Relaxed point defects in SmCaAlSiO6 (R3)

Each is one defect in a periodic cell, named by the atoms that it adds and removes. Nearby atoms may have rearranged, and its site needn't be the most stable one. Unless it was free, the lattice is the bulk crystal's, which may come from another functional.

One interstitial H atom (Al2Ca2HO12Si2Sm2, net moment 1 μB), relaxed in r2SCAN with the lattice free:
21
Lattice="5.1795 0.0044 -0.0241 2.5859 -4.4879 -0.0185 -10.3149 5.9658 -8.5392" pbc="T T T"
O -4.985 1.431 -8.408
O -3.771 3.627 -8.423
Si -5.167 2.966 -7.493
O -5.259 4.593 -6.67
O -6.562 2.287 -6.608
Ca -0.124 0.026 -6.482
O -4.056 2.383 -6.197
H -3.535 -0.504 -5.535
Al -2.579 1.536 -5.337
O -1.173 0.622 -4.428
Sm 2.659 -1.57 -4.141
O 0.175 -1.515 -4.117
O 1.352 0.801 -4.055
Si 0.017 -0.009 -3.195
Ca 5.193 -3 -2.156
O -1.347 -0.716 -2.239
O -0.188 1.49 -2.209
O 1.179 -0.637 -1.966
Al 2.59 -1.508 -1.042
O 4.027 -2.383 -0.2
Sm 2.571 -4.463 -0.042
